Relaxed structures from a DFT study of Ti on W's site at the 1/2⟨111⟩ 71° mixed dislocation in W (Im-3m)

They can include metastable forms and reference structures, such as a clean host or a free molecule. Learned potentials proposed many of the starting structures, and made any amorphous part.

The defect in the dipole's cell (TiW608), relaxed in PBEsol with the first 420 atoms held:
609
Lattice="37.532 0 -0.4553 1.2473 31.2353 0.4388 0 0 8.1959" pbc="T T T"
W 36.922 8.81 -0.157
W 33.022 10.916 -0.154
W 36.726 13.341 -0.213
W 33.29 2.059 -0.055
W 29.279 4.149 -0.1
W 21.42 4.219 -0.142
W 37.208 4.397 -0.07
W 25.363 6.362 -0.116
W 33.159 6.452 -0.11
W 17.566 6.561 -0.118
W 29.231 8.595 -0.12
W 21.526 8.669 -0.101
W 25.385 10.83 -0.106
W 17.797 11.057 -0.054
W 29.192 13.066 -0.135
W 21.614 13.177 -0.065
W 37.399 0.061 0.01
W 13.908 8.953 -0.039
W 6.756 9.249 0.12
W 10.371 11.446 0.058
W 6.653 13.708 0.131
W 2.994 11.273 0.212
W 3.523 6.744 0.343
W 3.838 2.419 0.469
W 7.911 0.322 0.568
W 7.907 4.784 0.565
W 15.943 0.062 0.672
W 11.978 2.424 0.666
W 35.546 11.012 0.735
W 35.432 15.554 0.689
W 24.043 4.155 0.781
W 31.907 4.207 0.823
W 16.131 4.413 0.751
W 27.957 6.356 0.797
W 20.171 6.474 0.792
W 35.771 6.537 0.798
W 12.288 6.76 0.789
W 24.091 8.611 0.802
W 31.803 8.641 0.783
W 16.423 8.842 0.838
W 27.934 10.818 0.79
W 20.313 10.959 0.836
W 24.13 13.098 0.822
W 31.718 13.124 0.751
W 35.968 2.169 0.872
W 12.826 11.303 0.92
W 16.62 13.393 0.892
W 16.709 17.959 0.935
W 9.076 9.259 1.008
W 9.16 13.718 0.997
W 12.926 15.843 0.955
W 9.161 18.182 1.005
W 5.337 20.39 1.029
W 12.977 20.359 0.983
W 1.452 22.523 1.033
W 9.16 22.655 1.008
W 13.052 24.835 1.013
W 5.264 24.85 1.003
W 1.271 26.945 0.972
W 9.16 27.111 1.008
W 5.193 29.272 0.968
W 13.122 29.267 1.047
W 5.451 11.428 1.072
W 1.678 13.475 1.123
W 5.385 15.907 1.051
W 1.591 18.018 1.079
W 1.912 8.925 1.174
W 2.36 4.516 1.311
W 6.277 6.861 1.318
W 2.561 0.18 1.399
W 6.558 2.53 1.437
W 37.383 29.07 1.386
W 10.575 0.283 1.526
W 37.806 20.226 1.523
W 37.581 24.701 1.46
W 14.682 2.297 1.61
W 10.719 4.663 1.593
W 34.229 13.221 1.635
W 37.92 15.684 1.569
W 26.66 4.128 1.707
W 18.784 4.309 1.671
W 34.549 4.293 1.742
W 22.768 6.404 1.702
W 30.556 6.389 1.712
W 14.949 6.658 1.708
W 26.66 8.584 1.707
W 18.968 8.748 1.732
W 34.368 8.715 1.682
W 30.483 10.849 1.685
W 22.843 10.88 1.731
W 26.659 13.057 1.709
W 11.452 9.096 1.848
W 15.3 11.17 1.795
W 19.111 13.28 1.779
W 15.421 15.735 1.838
W 7.911 11.514 1.931
W 11.654 13.638 1.864
W 7.902 15.95 1.929
W 11.69 18.141 1.892
W 15.507 20.279 1.878
W 7.886 20.421 1.924
W 4.017 22.598 1.932
W 11.729 22.629 1.912
W 7.863 24.883 1.917
W 3.912 27.032 1.891
W 11.777 27.084 1.933
W 7.839 29.327 1.903
W 4.376 9.074 2.019
W 4.16 13.613 1.998
W 4.102 18.114 1.963
W 15.78 29.173 1.978
W 0.517 11.131 2.072
W 0.861 6.637 2.158
W 35.952 31.177 2.249
W 5.245 0.282 2.342
W 1.129 2.289 2.257
W 5.096 4.655 2.27
W 9.261 2.533 2.429
W 13.256 0.18 2.469
W 17.369 2.176 2.541
W 9.531 6.867 2.54
W 36.726 13.341 2.519
W 32.94 15.429 2.542
W 36.627 17.897 2.471
W 29.279 4.149 2.632
W 21.42 4.219 2.59
W 13.451 4.529 2.555
W 25.363 6.362 2.616
W 33.159 6.452 2.622
W 17.566 6.561 2.614
W 29.231 8.595 2.612
W 21.526 8.669 2.631
W 36.922 8.81 2.575
W 25.385 10.83 2.626
W 33.022 10.916 2.578
W 29.192 13.066 2.597
W 37.399 0.061 2.742
W 33.29 2.059 2.677
W 37.208 4.397 2.662
W 13.908 8.953 2.693
W 17.797 11.057 2.678
W 21.614 13.177 2.667
W 14.137 13.515 2.74
W 17.91 15.619 2.723
W 10.371 11.446 2.79
W 10.42 15.925 2.807
W 14.206 18.062 2.78
W 6.628 18.173 2.849
W 10.435 20.409 2.82
W 6.588 22.644 2.835
W 14.294 22.57 2.815
W 2.66 24.786 2.824
W 10.456 24.877 2.831
W 6.541 27.09 2.815
W 2.529 29.18 2.769
W 10.478 29.326 2.844
W 6.756 9.249 2.852
W 2.994 11.273 2.944
W 6.653 13.708 2.863
W 2.88 15.809 2.904
W 2.798 20.323 2.869
W 14.401 27.02 2.856
W 3.523 6.744 3.075
W 3.838 2.419 3.201
W 7.911 0.322 3.3
W 7.907 4.784 3.297
W 15.943 0.062 3.404
W 11.978 2.424 3.398
W 35.432 15.554 3.421
W 24.043 4.155 3.513
W 16.131 4.413 3.483
W 27.957 6.356 3.529
W 20.171 6.474 3.524
W 35.771 6.537 3.53
W 12.288 6.76 3.521
W 24.091 8.611 3.534
W 31.803 8.641 3.515
W 27.934 10.818 3.522
W 35.546 11.012 3.467
W 31.718 13.124 3.483
W 35.968 2.169 3.604
W 31.907 4.207 3.555
W 16.423 8.842 3.57
W 20.313 10.959 3.568
W 24.13 13.098 3.554
W 16.62 13.393 3.624
W 9.076 9.259 3.741
W 12.826 11.303 3.652
W 9.16 13.718 3.729
W 12.926 15.843 3.687
W 16.709 17.959 3.667
W 9.161 18.182 3.737
W 12.977 20.359 3.715
W 9.16 22.655 3.74
W 13.052 24.835 3.745
W 5.264 24.85 3.735
W 1.271 26.945 3.704
W 9.16 27.111 3.74
W 5.193 29.272 3.7
W 5.451 11.428 3.804
W 5.385 15.907 3.783
W 1.591 18.018 3.811
W 5.337 20.39 3.761
W 1.452 22.523 3.765
W 13.122 29.267 3.779
W 1.912 8.925 3.906
W 1.678 13.475 3.855
W 2.36 4.516 4.043
W 6.277 6.861 4.05
W 2.561 0.18 4.131
W 37.383 29.07 4.118
W 6.558 2.53 4.169
W 37.581 24.701 4.192
W 10.576 0.283 4.258
W 14.682 2.297 4.342
W 10.719 4.663 4.325
W 37.92 15.684 4.301
W 37.806 20.226 4.255
W 26.66 4.128 4.439
W 18.784 4.309 4.403
W 22.768 6.404 4.434
W 30.556 6.389 4.444
W 14.949 6.658 4.44
W 26.66 8.584 4.439
W 34.368 8.715 4.414
W 30.483 10.849 4.417
W 26.659 13.057 4.441
W 34.229 13.221 4.367
W 34.549 4.293 4.474
W 18.968 8.748 4.464
W 22.843 10.88 4.463
W 15.3 11.17 4.526
W 19.111 13.28 4.511
W 11.452 9.096 4.58
W 11.655 13.638 4.596
W 15.421 15.735 4.57
W 11.69 18.141 4.624
W 15.507 20.279 4.61
W 11.729 22.629 4.644
W 7.863 24.883 4.649
W 3.912 27.032 4.623
W 7.839 29.327 4.635
W 7.911 11.514 4.663
W 4.16 13.613 4.73
W 7.902 15.95 4.661
W 4.102 18.114 4.695
W 7.886 20.421 4.656
W 4.017 22.598 4.664
W 11.777 27.084 4.665
W 15.78 29.173 4.71
W 4.376 9.074 4.751
W 0.517 11.131 4.804
W 0.861 6.637 4.89
W 1.129 2.289 4.989
W 5.096 4.655 5.002
W 35.952 31.177 4.981
W 5.245 0.282 5.074
W 13.256 0.18 5.201
W 9.261 2.533 5.161
W 36.627 17.897 5.203
W 17.369 2.176 5.273
W 21.42 4.219 5.322
W 13.451 4.529 5.287
W 25.363 6.362 5.348
W 17.566 6.561 5.346
W 9.53 6.866 5.272
W 29.231 8.595 5.344
W 36.922 8.81 5.307
W 33.022 10.916 5.31
W 29.192 13.066 5.329
W 36.726 13.341 5.251
W 32.94 15.429 5.274
W 33.29 2.059 5.409
W 29.279 4.149 5.364
W 37.207 4.397 5.394
W 33.159 6.452 5.354
W 21.526 8.669 5.363
W 13.908 8.953 5.425
W 25.385 10.83 5.358
W 17.797 11.057 5.41
W 21.614 13.177 5.399
W 37.399 0.061 5.474
W 10.371 11.446 5.522
W 14.137 13.515 5.472
W 17.91 15.619 5.455
W 10.42 15.925 5.539
W 14.206 18.062 5.511
W 14.294 22.57 5.547
W 6.541 27.09 5.547
W 2.529 29.18 5.501
W 6.756 9.249 5.584
W 6.653 13.708 5.595
W 2.88 15.809 5.636
W 6.628 18.173 5.581
W 2.798 20.323 5.601
W 10.435 20.409 5.552
W 6.588 22.644 5.567
W 2.66 24.786 5.556
W 10.456 24.877 5.563
W 14.401 27.02 5.588
W 10.478 29.326 5.576
W 2.994 11.273 5.676
W 3.523 6.744 5.807
W 3.838 2.419 5.933
W 7.911 0.322 6.032
W 7.907 4.784 6.029
W 15.943 0.062 6.136
W 11.978 2.424 6.13
W 24.043 4.155 6.245
W 16.131 4.413 6.215
W 31.803 8.641 6.246
W 35.546 11.012 6.199
W 31.718 13.124 6.215
W 35.432 15.554 6.153
W 35.968 2.169 6.336
W 31.907 4.207 6.287
W 27.957 6.356 6.261
W 20.171 6.474 6.256
W 35.771 6.537 6.262
W 12.288 6.76 6.253
W 24.091 8.611 6.266
W 16.423 8.842 6.302
W 27.934 10.818 6.254
W 20.313 10.959 6.3
W 24.13 13.098 6.286
W 12.826 11.303 6.384
W 16.62 13.393 6.356
W 12.926 15.843 6.419
W 16.709 17.959 6.399
W 12.977 20.359 6.447
W 1.271 26.945 6.436
W 5.193 29.272 6.432
W 9.076 9.26 6.472
W 5.451 11.428 6.536
W 9.16 13.718 6.46
W 5.385 15.907 6.515
W 1.591 18.018 6.543
W 9.161 18.182 6.469
W 5.337 20.39 6.493
W 1.452 22.523 6.497
W 9.16 22.655 6.472
W 13.052 24.835 6.477
W 5.264 24.85 6.467
W 9.16 27.111 6.472
W 13.122 29.267 6.511
W 1.912 8.925 6.638
W 1.678 13.475 6.587
W 2.36 4.516 6.775
W 6.277 6.861 6.782
W 2.561 0.18 6.863
W 6.558 2.53 6.901
W 37.581 24.701 6.924
W 37.383 29.07 6.85
W 10.575 0.283 6.99
W 37.92 15.684 7.033
W 37.806 20.226 6.987
W 14.682 2.297 7.074
W 18.784 4.309 7.135
W 10.719 4.663 7.057
W 34.368 8.715 7.146
W 30.483 10.849 7.149
W 34.229 13.221 7.099
W 26.66 4.128 7.171
W 34.549 4.293 7.206
W 22.768 6.404 7.166
W 30.556 6.389 7.176
W 14.949 6.658 7.172
W 26.66 8.584 7.171
W 18.968 8.748 7.196
W 22.843 10.88 7.195
W 26.659 13.057 7.173
W 19.111 13.28 7.243
W 11.452 9.096 7.312
W 15.3 11.17 7.259
W 11.654 13.638 7.328
W 15.421 15.735 7.302
W 15.507 20.279 7.342
W 7.911 11.514 7.395
W 7.902 15.95 7.393
W 4.102 18.114 7.427
W 11.69 18.141 7.356
W 7.886 20.421 7.388
W 4.017 22.598 7.396
W 11.729 22.629 7.376
W 7.863 24.883 7.381
W 3.912 27.032 7.355
W 11.777 27.084 7.397
W 15.78 29.173 7.442
W 7.839 29.327 7.367
W 4.376 9.074 7.483
W 0.517 11.131 7.536
W 4.16 13.613 7.462
W 0.861 6.637 7.622
W 1.129 2.289 7.721
W 5.096 4.655 7.734
W 35.952 31.177 7.713
W 5.245 0.282 7.806
W 13.256 0.18 7.933
W 9.261 2.532 7.893
W 36.627 17.897 7.935
W 17.369 2.176 8.005
W 13.451 4.529 8.019
W 9.531 6.866 8.004
W 32.94 15.429 8.006
W 14.137 13.515 8.204
W 17.91 15.619 8.187
W 14.206 18.062 8.244
W 2.529 29.18 8.234
W 10.42 15.925 8.271
W 6.628 18.173 8.313
W 2.798 20.323 8.333
W 10.435 20.409 8.284
W 6.588 22.644 8.299
W 14.294 22.57 8.279
W 2.66 24.786 8.288
W 10.456 24.877 8.295
W 14.401 27.02 8.32
W 6.541 27.09 8.279
W 10.478 29.326 8.308
W 2.88 15.809 8.368
W 25.341 1.912 -0.129
Ti 26.363 24.357 0.183
W 22.37 26.707 0.156
W 22.567 31.055 0.245
W 26.56 28.705 0.288
W 30.733 26.587 0.449
W 30.576 30.958 0.373
W 34.693 28.95 0.457
W 35.302 20.108 0.642
W 34.96 24.602 0.555
W 20.04 2.065 0.736
W 31.66 17.628 0.716
W 31.44 22.168 0.692
W 27.98 1.912 0.812
W 27.919 15.289 0.784
W 24.165 17.599 0.849
W 27.909 19.726 0.784
W 20.399 15.503 0.875
W 20.519 20.068 0.919
W 24.365 22.146 0.867
W 16.852 22.491 0.981
W 20.868 24.579 1.009
W 17.037 26.93 1.043
W 25.106 26.573 1.126
W 21.141 28.94 1.103
W 25.245 30.953 1.188
W 29.269 28.715 1.286
W 33.26 31.061 1.316
W 29.547 24.388 1.399
W 33.463 26.724 1.404
W 33.907 22.314 1.538
W 34.142 17.764 1.59
W 30.367 19.815 1.64
W 22.699 1.971 1.667
W 30.627 1.968 1.747
W 30.436 15.332 1.662
W 26.661 17.52 1.716
W 26.733 21.976 1.7
W 22.894 15.395 1.758
W 19.2 17.845 1.821
W 22.994 19.936 1.793
W 19.396 22.396 1.876
W 23.535 24.479 1.919
W 15.65 24.765 1.923
W 19.69 26.825 1.963
W 23.847 28.804 2.044
W 19.878 31.177 2.042
W 27.91 30.916 2.149
W 27.919 26.46 2.153
W 31.986 28.823 2.248
W 36.145 26.841 2.33
W 36.43 22.428 2.416
W 32.302 24.496 2.371
W 32.824 19.967 2.501
W 25.341 1.912 2.603
W 25.401 15.313 2.639
W 29.167 17.531 2.581
W 29.059 21.999 2.59
W 21.683 17.722 2.705
W 25.448 19.788 2.655
W 18.023 20.182 2.768
W 21.909 22.285 2.755
W 18.253 24.678 2.831
W 26.291 24.373 2.926
W 22.369 26.706 2.89
W 18.453 29.062 2.905
W 26.563 28.706 3.021
W 22.566 31.057 2.977
W 30.577 30.959 3.106
W 30.734 26.589 3.181
W 34.692 28.951 3.19
W 34.96 24.602 3.287
W 31.66 17.628 3.447
W 35.303 20.107 3.374
W 31.441 22.168 3.424
W 27.98 1.913 3.543
W 20.041 2.064 3.468
W 27.919 15.288 3.516
W 27.91 19.725 3.514
W 20.399 15.503 3.607
W 24.165 17.598 3.58
W 20.519 20.068 3.65
W 24.365 22.142 3.598
W 16.852 22.49 3.714
W 20.87 24.58 3.739
W 17.037 26.93 3.775
W 21.14 28.942 3.833
W 25.101 26.577 3.857
W 25.245 30.954 3.92
W 29.265 28.71 4.016
W 33.261 31.061 4.048
W 29.55 24.385 4.129
W 33.463 26.724 4.135
W 34.142 17.764 4.322
W 33.907 22.314 4.27
W 22.699 1.971 4.399
W 30.436 15.332 4.395
W 26.661 17.52 4.449
W 30.367 19.815 4.373
W 26.741 21.961 4.431
W 30.627 1.968 4.479
W 22.893 15.394 4.49
W 22.993 19.934 4.523
W 19.2 17.845 4.553
W 19.396 22.396 4.608
W 23.526 24.478 4.656
W 15.65 24.765 4.655
W 19.69 26.825 4.695
W 23.845 28.809 4.779
W 19.877 31.177 4.774
W 27.918 26.457 4.884
W 27.911 30.915 4.882
W 31.984 28.824 4.981
W 36.43 22.428 5.147
W 32.301 24.495 5.104
W 36.146 26.841 5.062
W 32.825 19.967 5.233
W 25.342 1.912 5.335
W 29.167 17.531 5.313
W 29.061 22.002 5.325
W 25.4 15.313 5.371
W 21.682 17.721 5.437
W 25.443 19.787 5.385
W 18.023 20.182 5.5
W 21.912 22.283 5.484
W 26.299 24.356 5.616
W 18.253 24.678 5.563
W 22.369 26.711 5.62
W 18.453 29.062 5.637
W 26.558 28.708 5.749
W 22.566 31.057 5.709
W 30.577 30.961 5.837
W 30.735 26.586 5.91
W 34.693 28.95 5.921
W 34.961 24.602 6.019
W 35.303 20.107 6.106
W 20.041 2.065 6.2
W 27.919 15.289 6.248
W 31.66 17.628 6.18
W 27.906 19.729 6.248
W 31.441 22.168 6.157
W 27.98 1.912 6.276
W 20.399 15.503 6.34
W 24.165 17.598 6.313
W 24.367 22.147 6.333
W 20.519 20.067 6.382
W 16.852 22.491 6.446
W 20.873 24.58 6.472
W 17.037 26.93 6.507
W 25.113 26.554 6.592
W 21.139 28.941 6.566
W 29.263 28.706 6.749
W 25.245 30.954 6.652
W 33.261 31.061 6.781
W 29.54 24.391 6.863
W 33.463 26.723 6.868
W 33.908 22.313 7.002
W 22.698 1.97 7.131
W 30.436 15.332 7.127
W 34.142 17.764 7.054
W 30.366 19.814 7.104
W 30.627 1.969 7.211
W 22.894 15.395 7.222
W 26.66 17.521 7.181
W 26.739 21.961 7.16
W 19.2 17.845 7.285
W 22.992 19.933 7.256
W 19.397 22.396 7.339
W 23.519 24.475 7.384
W 15.649 24.765 7.387
W 19.691 26.825 7.427
W 23.845 28.809 7.509
W 19.878 31.176 7.506
W 27.936 26.487 7.607
W 27.91 30.915 7.613
W 31.985 28.823 7.711
W 32.303 24.495 7.836
W 36.146 26.841 7.794
W 36.43 22.428 7.88
W 29.166 17.532 8.045
W 32.824 19.967 7.965
W 25.4 15.313 8.103
W 25.445 19.788 8.118
W 29.055 22.002 8.055
W 21.683 17.723 8.169
W 18.023 20.182 8.232
W 21.908 22.282 8.217
W 18.255 24.678 8.295
W 18.452 29.062 8.369
